Relaxed crystal structures

Cu2MgCr4S8 (R-3m), relaxed in r2SCAN:
{"group": "R-3m", "cell": {"a": 7.001, "c": 17.819}, "sites": [["Cu", "6c", 0, 0, 0.1406], ["Mg", "3a", 0, 0, 0], ["Cr", "3b", 0, 0, 0.5], ["Cr", "9e", 0.5, 0, 0], ["S", "6c", 0, 0, 0.2635], ["S", "18h", 0.1577, 0.8423, 0.5853]]}

CuAlCr2Rh2S8 (Imm2), relaxed in r2SCAN:
{"group": "Imm2", "cell": {"a": 6.915, "b": 7.077, "c": 9.89}, "sites": [["Cu", "2a", 0, 0, 0], ["Al", "2b", 0, 0.5, 0.2556], ["Cr", "4c", 0.7391, 0, 0.3725], ["Rh", "4d", 0, 0.7457, 0.6286], ["S", "4c", 0.2706, 0, 0.1342], ["S", "4d", 0, 0.2635, 0.8675], ["S", "4c", 0.2333, 0, 0.6191], ["S", "4d", 0, 0.2332, 0.3844]]}
